Relaxed structures: P42/mbc PdSe(100) on Pnma MoO3(100)

1 cell of PdSe(100) on 6 of MoO3(100), with [001] along [010]; the film is strained by +5.0% and +0.5% in the plane and −2.2% along its normal. The learned potential PET-MAD placed the film on the substrate, for up to three pairs of terminations. DFT then relaxed up to 6 Å on each side of the interface, with the rest of the substrate held and the rest of the film rigid, and the same atoms of each slab alone.

The interface (36 Mo, 108 O, 48 Pd and 48 Se atoms), relaxed in r2SCAN+rVV10:
240
Lattice="7.3737 0 0 0 11.7044 0 0 0 56" pbc="T T F"
O 0.919 0.112 6.733
O 4.606 0.112 6.733
O 0.919 4.014 6.733
O 4.606 4.014 6.733
O 0.919 7.915 6.733
O 4.606 7.915 6.733
Mo 0.919 0.282 8.39
Mo 4.606 0.282 8.39
Mo 0.919 4.184 8.39
Mo 4.606 4.184 8.39
Mo 0.919 8.085 8.39
Mo 4.606 8.085 8.39
O 0.918 2.015 8.606
O 4.605 2.015 8.606
O 0.918 5.917 8.606
O 4.605 5.917 8.606
O 0.918 9.818 8.606
O 4.605 9.818 8.606
O 2.762 3.886 8.931
O 6.449 3.886 8.931
O 2.762 7.787 8.931
O 6.449 7.787 8.931
O 2.762 11.689 8.931
O 6.449 11.689 8.931
O 0.917 0.001 10.767
O 4.604 0.001 10.767
O 0.917 3.903 10.767
O 4.604 3.903 10.767
O 0.917 7.804 10.767
O 4.604 7.804 10.767
O 2.76 1.88 11.067
O 6.447 1.88 11.067
O 2.76 5.781 11.067
O 6.447 5.781 11.067
O 2.76 9.682 11.067
O 6.447 9.682 11.067
Mo 2.764 3.609 11.295
Mo 6.451 3.609 11.295
Mo 2.764 7.511 11.295
Mo 6.451 7.511 11.295
Mo 2.764 11.412 11.295
Mo 6.451 11.412 11.295
O 2.765 3.767 12.96
O 6.452 3.767 12.96
O 2.765 7.669 12.96
O 6.452 7.669 12.96
O 2.765 11.57 12.96
O 6.452 11.57 12.96
O 0.922 1.817 13.555
O 4.609 1.817 13.555
O 0.922 5.718 13.555
O 4.609 5.718 13.555
O 0.922 9.62 13.555
O 4.609 9.62 13.555
Mo 0.922 1.651 15.221
Mo 4.609 1.651 15.221
Mo 0.922 5.553 15.221
Mo 4.609 5.553 15.221
Mo 0.922 9.454 15.221
Mo 4.609 9.454 15.221
O 0.922 3.819 15.443
O 4.609 3.819 15.443
O 0.922 7.721 15.443
O 4.609 7.721 15.443
O 0.922 11.622 15.443
O 4.609 11.622 15.443
O 2.765 1.95 15.751
O 6.452 1.95 15.751
O 2.765 5.852 15.751
O 6.452 5.852 15.751
O 2.765 9.753 15.751
O 6.452 9.753 15.751
O 0.922 1.951 17.572
O 4.609 1.951 17.572
O 0.922 5.852 17.572
O 4.609 5.852 17.572
O 0.922 9.754 17.572
O 4.609 9.754 17.572
O 2.765 0.082 17.88
O 6.452 0.082 17.88
O 2.765 3.984 17.88
O 6.452 3.984 17.88
O 2.765 7.885 17.88
O 6.452 7.885 17.88
Mo 2.765 2.25 18.102
Mo 6.452 2.25 18.102
Mo 2.765 6.152 18.102
Mo 6.452 6.152 18.102
Mo 2.765 10.053 18.102
Mo 6.452 10.053 18.102
O 2.765 2.085 19.768
O 6.452 2.085 19.768
O 2.765 5.986 19.768
O 6.452 5.986 19.768
O 2.765 9.888 19.768
O 6.452 9.888 19.768
O 0.922 0.134 20.363
O 4.609 0.134 20.363
O 0.922 4.035 20.363
O 4.609 4.035 20.363
O 0.922 7.937 20.363
O 4.609 7.937 20.363
Mo 0.923 0.309 22.024
Mo 4.61 0.304 22.02
Mo 0.921 4.226 22.02
Mo 4.608 4.223 22.021
Mo 0.922 8.102 22.028
Mo 4.609 8.102 22.031
O 0.923 2.036 22.233
O 4.609 2.032 22.236
O 0.922 5.955 22.248
O 4.609 5.953 22.244
O 0.923 9.833 22.233
O 4.61 9.835 22.255
O 2.764 3.934 22.53
O 6.453 3.934 22.531
O 2.776 0.004 22.57
O 6.444 0.004 22.57
O 2.765 7.827 22.596
O 6.454 7.828 22.596
O 0.924 11.646 24.241
O 0.921 3.889 24.307
O 4.608 3.895 24.31
O 4.61 7.797 24.445
O 4.611 11.688 24.43
O 0.924 7.802 24.463
O 2.771 1.89 24.654
O 6.448 1.889 24.66
Mo 2.762 3.664 24.85
Mo 6.452 3.664 24.85
O 2.774 5.838 24.772
O 6.445 5.839 24.769
O 2.784 9.701 24.785
O 6.436 9.7 24.784
Mo 2.745 11.489 24.851
Mo 6.479 11.488 24.853
Mo 2.769 7.596 25.002
Mo 6.453 7.596 25.001
O 2.74 3.785 26.518
O 6.462 3.792 26.518
O 2.436 11.687 26.53
O 6.795 11.68 26.531
O 2.771 7.714 26.716
O 6.455 7.712 26.716
Pd 0.933 11.141 27.92
Se 3.046 2.044 28.741
Se 6.214 2.04 28.742
Pd 4.627 0.168 28.922
Pd 2.736 7.721 28.93
Pd 6.517 7.718 28.93
Se 2.581 5.313 29.012
Se 6.686 5.31 29.011
Se 2.789 10.211 29.118
Se 6.458 10.206 29.121
Pd 4.632 3.864 29.272
Pd 0.944 1.781 29.953
Pd 0.946 4.784 30.775
Se 2.802 7.883 31.323
Se 6.466 7.881 31.324
Se 2.667 1.087 31.628
Se 6.598 1.086 31.628
Pd 2.808 10.331 31.554
Pd 6.453 10.329 31.555
Pd 4.634 6.327 31.82
Pd 4.633 2.664 31.874
Se 3.007 4.502 32.248
Se 6.26 4.502 32.25
Pd 0.947 7.343 32.838
Pd 0.946 1.519 33.331
Se 3.011 10.303 34.001
Se 6.256 10.302 34.001
Pd 4.635 0.455 34.343
Pd 4.633 8.481 34.502
Pd 2.805 4.486 34.664
Pd 6.463 4.488 34.666
Se 2.601 6.952 34.697
Se 6.669 6.953 34.699
Se 2.802 2.015 34.835
Se 6.464 2.016 34.837
Pd 0.948 10.498 35.462
Pd 0.948 7.49 36.465
Se 2.804 4.269 37.097
Se 6.463 4.268 37.098
Se 2.596 11.038 37.231
Se 6.672 11.035 37.231
Pd 2.806 1.797 37.267
Pd 6.462 1.796 37.267
Pd 4.635 9.511 37.426
Pd 4.634 5.831 37.582
Se 3.013 7.688 37.927
Se 6.257 7.687 37.927
Pd 0.946 4.762 38.595
Pd 0.948 10.618 39.031
Se 3.012 1.835 39.698
Se 6.256 1.836 39.698
Pd 4.634 11.685 40.046
Pd 4.634 3.657 40.201
Se 2.594 5.184 40.395
Se 6.67 5.183 40.394
Pd 2.805 7.648 40.358
Pd 6.461 7.648 40.359
Se 2.806 10.119 40.526
Se 6.464 10.119 40.526
Pd 0.948 1.64 41.158
Pd 0.946 4.646 42.165
Se 2.802 7.866 42.79
Se 6.463 7.869 42.791
Se 2.599 1.098 42.927
Se 6.671 1.102 42.925
Pd 2.802 10.337 42.958
Pd 6.464 10.341 42.958
Pd 4.635 2.624 43.123
Pd 4.632 6.308 43.282
Se 3.012 4.447 43.622
Se 6.254 4.449 43.624
Pd 0.946 7.376 44.294
Pd 0.946 1.519 44.721
Se 2.974 10.324 45.4
Se 6.293 10.325 45.399
Pd 4.633 0.448 45.715
Pd 4.635 8.52 45.832
Se 2.691 6.947 45.996
Se 6.581 6.95 46
Se 2.835 2.028 46.144
Se 6.432 2.028 46.143
Pd 2.947 4.465 46.076
Pd 6.33 4.466 46.078
Pd 0.95 10.516 46.945
Pd 0.951 7.688 47.572
Pd 3.201 1.62 48.484
Pd 6.076 1.621 48.485
Se 2.903 4.153 48.541
Se 6.392 4.151 48.544
Pd 4.641 9.34 48.543
Se 2.748 10.955 48.631
Se 6.529 10.957 48.632
Pd 4.646 5.871 48.732
Pd 0.962 5.535 49.06
Se 2.866 7.581 49.231
Se 6.415 7.587 49.232

The strained slab of P42/mbc PdSe(100) alone (48 Pd and 48 Se atoms), relaxed in r2SCAN+rVV10:
96
Lattice="7.3737 0 0 0 11.7044 0 0 0 34.56" pbc="T T F"
Se 2.88 1.846 6.746
Se 6.412 1.856 6.748
Pd 0.973 11.438 6.826
Pd 4.654 0.11 7.209
Pd 4.648 3.574 7.473
Se 2.747 5.219 7.459
Se 6.548 5.22 7.459
Pd 3.107 7.601 7.597
Pd 6.192 7.603 7.597
Se 2.887 10.13 7.554
Se 6.425 10.134 7.552
Pd 0.958 1.841 8.407
Pd 0.96 4.721 9.138
Se 2.859 7.933 9.945
Se 6.436 7.932 9.946
Pd 2.891 10.372 10.024
Pd 6.405 10.371 10.024
Se 2.654 1.144 10.052
Se 6.639 1.143 10.053
Pd 4.647 2.669 10.268
Pd 4.647 6.323 10.335
Se 3.009 4.492 10.689
Se 6.286 4.494 10.691
Pd 0.961 7.374 11.341
Pd 0.959 1.573 11.799
Se 3.025 10.357 12.468
Se 6.269 10.356 12.469
Pd 4.648 0.508 12.811
Pd 4.646 8.535 12.969
Pd 2.819 4.54 13.132
Pd 6.476 4.542 13.134
Se 2.614 7.006 13.164
Se 6.683 7.008 13.167
Se 2.816 2.069 13.303
Se 6.478 2.07 13.304
Pd 0.961 10.552 13.929
Pd 0.962 7.544 14.933
Se 2.817 4.323 15.565
Se 6.476 4.322 15.566
Pd 6.475 1.85 15.735
Pd 2.82 1.851 15.734
Se 2.61 11.092 15.699
Se 6.685 11.089 15.699
Pd 4.649 9.566 15.893
Pd 4.648 5.885 16.05
Se 3.026 7.742 16.394
Se 6.27 7.741 16.395
Pd 0.96 4.816 17.063
Pd 0.962 10.672 17.498
Se 3.026 1.889 18.166
Se 6.27 1.89 18.166
Pd 4.647 0.035 18.514
Pd 4.647 3.711 18.669
Pd 2.819 7.701 18.825
Pd 6.474 7.702 18.826
Se 2.607 5.239 18.862
Se 6.683 5.237 18.862
Se 2.819 10.173 18.994
Se 6.478 10.173 18.994
Pd 0.961 1.694 19.625
Pd 0.959 4.7 20.633
Se 2.815 7.92 21.257
Se 6.476 7.923 21.259
Se 2.612 1.152 21.395
Se 6.684 1.156 21.393
Pd 2.816 10.391 21.426
Pd 6.477 10.395 21.425
Pd 4.648 2.678 21.591
Pd 4.645 6.362 21.75
Se 3.025 4.501 22.09
Se 6.268 4.503 22.092
Pd 0.96 7.43 22.761
Pd 0.959 1.573 23.188
Se 2.987 10.378 23.868
Se 6.306 10.379 23.867
Pd 4.646 0.502 24.183
Pd 4.648 8.573 24.299
Pd 2.961 4.519 24.543
Pd 6.343 4.52 24.545
Se 2.704 7.001 24.464
Se 6.595 7.004 24.468
Se 2.848 2.082 24.611
Se 6.445 2.082 24.611
Pd 0.963 10.57 25.412
Pd 0.964 7.742 26.04
Pd 3.215 1.674 26.952
Pd 6.089 1.675 26.952
Se 2.917 4.207 27.009
Se 6.405 4.205 27.012
Pd 4.654 9.394 27.011
Se 2.761 11.009 27.099
Se 6.542 11.011 27.099
Pd 4.66 5.925 27.2
Pd 0.976 5.589 27.528
Se 2.879 7.635 27.698
Se 6.429 7.641 27.7

The interface (36 Mo, 108 O, 48 Pd and 48 Se atoms), relaxed in r2SCAN+rVV10:
240
Lattice="7.3737 0 0 0 11.7044 0 0 0 56" pbc="T T F"
O 0.919 0.112 6.803
O 4.606 0.112 6.803
O 0.919 4.014 6.803
O 4.606 4.014 6.803
O 0.919 7.915 6.803
O 4.606 7.915 6.803
Mo 0.919 0.282 8.459
Mo 4.606 0.282 8.459
Mo 0.919 4.184 8.459
Mo 4.606 4.184 8.459
Mo 0.919 8.085 8.459
Mo 4.606 8.085 8.459
O 0.918 2.015 8.676
O 4.605 2.015 8.676
O 0.918 5.917 8.676
O 4.605 5.917 8.676
O 0.918 9.818 8.676
O 4.605 9.818 8.676
O 2.762 3.886 9
O 6.449 3.886 9
O 2.762 7.787 9
O 6.449 7.787 9
O 2.762 11.689 9
O 6.449 11.689 9
O 0.917 0.001 10.837
O 4.604 0.001 10.837
O 0.917 3.903 10.837
O 4.604 3.903 10.837
O 0.917 7.804 10.837
O 4.604 7.804 10.837
O 2.76 1.88 11.137
O 6.447 1.88 11.137
O 2.76 5.781 11.137
O 6.447 5.781 11.137
O 2.76 9.682 11.137
O 6.447 9.682 11.137
Mo 2.764 3.609 11.365
Mo 6.451 3.609 11.365
Mo 2.764 7.511 11.365
Mo 6.451 7.511 11.365
Mo 2.764 11.412 11.365
Mo 6.451 11.412 11.365
O 2.765 3.767 13.03
O 6.452 3.767 13.03
O 2.765 7.669 13.03
O 6.452 7.669 13.03
O 2.765 11.57 13.03
O 6.452 11.57 13.03
O 0.922 1.817 13.624
O 4.609 1.817 13.624
O 0.922 5.718 13.624
O 4.609 5.718 13.624
O 0.922 9.62 13.624
O 4.609 9.62 13.624
Mo 0.922 1.651 15.29
Mo 4.609 1.651 15.29
Mo 0.922 5.553 15.29
Mo 4.609 5.553 15.29
Mo 0.922 9.454 15.29
Mo 4.609 9.454 15.29
O 0.922 3.819 15.513
O 4.609 3.819 15.513
O 0.922 7.721 15.513
O 4.609 7.721 15.513
O 0.922 11.622 15.513
O 4.609 11.622 15.513
O 2.765 1.95 15.821
O 6.452 1.95 15.821
O 2.765 5.852 15.821
O 6.452 5.852 15.821
O 2.765 9.753 15.821
O 6.452 9.753 15.821
O 0.922 1.951 17.641
O 4.609 1.951 17.641
O 0.922 5.852 17.641
O 4.609 5.852 17.641
O 0.922 9.754 17.641
O 4.609 9.754 17.641
O 2.765 0.082 17.949
O 6.452 0.082 17.949
O 2.765 3.984 17.949
O 6.452 3.984 17.949
O 2.765 7.885 17.949
O 6.452 7.885 17.949
Mo 2.765 2.25 18.172
Mo 6.452 2.25 18.172
Mo 2.765 6.152 18.172
Mo 6.452 6.152 18.172
Mo 2.765 10.053 18.172
Mo 6.452 10.053 18.172
O 2.765 2.085 19.838
O 6.452 2.085 19.838
O 2.765 5.986 19.838
O 6.452 5.986 19.838
O 2.765 9.888 19.838
O 6.452 9.888 19.838
O 0.922 0.134 20.432
O 4.609 0.134 20.432
O 0.922 4.035 20.432
O 4.609 4.035 20.432
O 0.922 7.937 20.432
O 4.609 7.937 20.432
Mo 0.923 0.306 22.091
Mo 4.602 0.306 22.091
Mo 0.913 4.216 22.091
Mo 4.601 4.217 22.09
Mo 0.939 8.09 22.099
Mo 4.63 8.091 22.1
O 0.916 2.036 22.306
O 4.608 2.036 22.306
O 0.932 5.95 22.323
O 4.608 5.95 22.321
O 0.933 9.821 22.32
O 4.62 9.822 22.319
O 2.758 3.929 22.608
O 6.444 3.95 22.596
O 2.763 11.695 22.605
O 6.45 11.682 22.626
O 2.786 7.819 22.688
O 6.475 7.816 22.682
O 0.903 3.915 24.42
O 4.59 3.918 24.419
O 0.921 11.666 24.381
O 4.596 11.665 24.382
O 6.449 1.906 24.532
O 4.664 7.79 24.524
O 2.759 1.887 24.622
O 0.956 7.795 24.555
O 2.777 5.804 24.846
Mo 2.735 3.616 24.932
Mo 6.421 3.607 24.943
O 6.47 5.793 24.904
O 2.775 9.681 24.908
Mo 2.752 11.457 24.94
Mo 6.439 11.472 24.893
O 6.46 9.705 24.973
Mo 6.515 7.545 25.093
Mo 2.837 7.552 25.06
O 6.424 0.253 26.517
O 2.744 0.09 26.582
O 6.369 3.53 26.615
O 2.696 3.641 26.608
O 2.986 7.656 26.765
O 6.588 7.669 26.8
Pd 5.668 0.339 28.637
Se 0.011 5.212 28.814
Se 3.989 5.209 28.823
Pd 3.64 7.616 28.829
Se 0.063 10.145 28.767
Se 3.932 10.135 28.85
Pd 7.252 7.639 28.896
Pd 1.993 3.74 29.22
Pd 1.988 11.629 29.285
Se 0.336 1.731 29.491
Se 3.64 1.731 29.494
Pd 5.692 4.775 30.557
Pd 5.703 10.255 30.565
Se 3.653 7.545 31.228
Se 0.406 7.557 31.222
Pd 2.018 5.663 31.541
Pd 2.034 9.349 31.753
Pd 0.198 1.679 31.933
Pd 3.855 1.685 31.931
Se 0.16 4.14 32.084
Se 3.876 4.143 32.092
Se 0.106 10.925 32.088
Se 3.96 10.926 32.114
Pd 5.735 7.348 32.695
Pd 5.738 10.363 33.735
Se 0.219 1.879 34.367
Se 3.879 1.881 34.368
Pd 0.222 4.351 34.537
Pd 3.878 4.353 34.537
Se 0.012 6.815 34.501
Se 4.087 6.818 34.501
Pd 2.051 8.341 34.696
Pd 2.05 0.318 34.853
Se 0.428 10.165 35.197
Se 3.673 10.166 35.197
Pd 5.736 1.386 35.865
Pd 5.738 7.234 36.301
Se 0.428 4.314 36.968
Se 3.672 4.312 36.968
Pd 2.05 6.168 37.316
Pd 2.049 2.491 37.471
Pd 0.221 10.205 37.628
Pd 3.877 10.205 37.629
Se 0.01 0.964 37.665
Se 4.085 0.965 37.665
Se 0.222 7.734 37.797
Se 3.88 7.734 37.796
Pd 5.737 4.508 38.428
Pd 5.736 1.502 39.435
Se 0.217 9.987 40.06
Se 3.878 9.984 40.061
Se 4.087 5.047 40.196
Se 0.015 5.051 40.197
Pd 0.218 7.516 40.228
Pd 3.88 7.512 40.228
Pd 2.051 3.524 40.393
Pd 2.047 11.545 40.552
Se 0.428 1.701 40.892
Se 3.67 1.699 40.894
Pd 5.736 10.477 41.564
Pd 5.735 4.629 41.991
Se 0.427 7.55 42.66
Se 3.672 7.551 42.66
Pd 2.051 5.694 43.003
Pd 2.049 9.372 43.161
Pd 0.221 1.662 43.323
Pd 3.878 1.661 43.325
Se 0.016 10.901 43.356
Se 4.085 10.899 43.358
Se 0.218 4.133 43.495
Se 3.88 4.132 43.496
Pd 5.737 7.355 44.121
Pd 5.737 10.322 45.071
Se 0.167 1.881 45.776
Se 3.931 1.884 45.777
Se 0.08 6.787 45.801
Se 4.022 6.79 45.801
Pd 2.051 8.321 45.942
Pd 0.21 4.329 45.951
Pd 3.896 4.331 45.952
Pd 2.049 0.366 46.224
Se 0.45 10.146 46.418
Se 3.649 10.148 46.418
Pd 5.737 1.226 47.332
Pd 5.741 7.616 47.361
Se 0.412 4.195 48.391
Se 3.705 4.199 48.392
Pd 2.052 2.079 48.603
Pd 2.056 6.016 48.605
Pd 4.27 9.913 48.699
Pd 7.215 9.911 48.702
Se 0.067 0.624 49.041
Se 4.037 0.622 49.041
Pd 5.745 5.558 49.086
Se 0.09 7.447 49.217
Se 4.019 7.448 49.217

The strained slab of P42/mbc PdSe(100) alone (48 Pd and 48 Se atoms), relaxed in r2SCAN+rVV10:
96
Lattice="7.3737 0 0 0 11.7044 0 0 0 33.6" pbc="T T F"
Se 0.135 10.335 6.401
Se 4.08 10.335 6.4
Pd 5.794 0.498 6.518
Se 0.132 5.463 6.677
Se 4.081 5.464 6.677
Pd 2.107 0.058 7.048
Pd 2.107 3.972 7.129
Pd 4.343 7.859 7.071
Pd 7.246 7.858 7.071
Se 0.456 1.857 7.328
Se 3.759 1.857 7.328
Pd 5.794 10.107 8.246
Pd 5.793 4.892 8.377
Se 0.519 7.579 9.315
Se 3.693 7.579 9.314
Pd 2.106 5.652 9.498
Pd 2.106 9.411 9.67
Pd 0.228 1.701 9.774
Pd 3.984 1.701 9.775
Se 0.213 4.148 9.949
Se 4 4.148 9.949
Se 0.092 10.925 9.879
Se 4.121 10.925 9.879
Pd 5.793 7.406 10.65
Pd 5.794 10.354 11.607
Se 0.275 1.87 12.239
Se 3.934 1.872 12.24
Pd 0.278 4.342 12.409
Pd 3.933 4.344 12.409
Se 0.068 6.806 12.373
Se 4.143 6.809 12.373
Pd 2.107 8.332 12.568
Pd 2.106 0.309 12.724
Se 0.484 10.155 13.069
Se 3.729 10.157 13.069
Pd 5.792 1.377 13.737
Pd 5.794 7.225 14.173
Se 0.484 4.305 14.84
Se 3.728 4.303 14.84
Pd 2.105 6.159 15.188
Pd 2.105 2.482 15.343
Se 0.065 0.955 15.537
Se 4.141 0.956 15.536
Pd 0.277 10.196 15.5
Pd 3.932 10.196 15.501
Se 0.278 7.725 15.668
Se 3.936 7.725 15.668
Pd 5.793 4.499 16.3
Pd 5.791 1.493 17.307
Se 0.273 9.978 17.932
Se 3.934 9.975 17.933
Se 0.07 5.041 18.069
Se 4.143 5.038 18.067
Pd 0.274 7.507 18.1
Pd 3.935 7.503 18.099
Pd 2.106 3.515 18.265
Pd 2.103 11.536 18.424
Se 0.483 1.692 18.764
Se 3.726 1.69 18.766
Pd 5.791 10.468 19.436
Pd 5.791 4.62 19.863
Se 0.483 7.541 20.532
Se 3.727 7.542 20.532
Pd 2.106 5.685 20.874
Pd 2.105 9.363 21.033
Pd 0.277 1.653 21.195
Pd 3.934 1.652 21.197
Se 0.072 10.892 21.228
Se 4.141 10.89 21.23
Se 0.274 4.124 21.366
Se 3.936 4.123 21.368
Pd 5.793 7.346 21.993
Pd 5.793 10.312 22.942
Se 0.223 1.872 23.647
Se 3.987 1.875 23.649
Se 0.136 6.778 23.672
Se 4.078 6.781 23.673
Pd 0.266 4.319 23.823
Pd 3.951 4.322 23.823
Pd 2.107 8.312 23.814
Pd 2.104 0.357 24.096
Se 0.505 10.136 24.29
Se 3.705 10.139 24.289
Pd 5.793 1.216 25.204
Pd 5.796 7.607 25.232
Se 0.468 4.186 26.263
Se 3.761 4.19 26.264
Pd 2.108 2.07 26.474
Pd 2.112 6.006 26.476
Pd 4.325 9.904 26.57
Pd 7.271 9.902 26.574
Se 0.123 0.614 26.913
Se 4.093 0.612 26.913
Pd 5.801 5.549 26.957
Se 0.146 7.438 27.089
Se 4.074 7.439 27.088
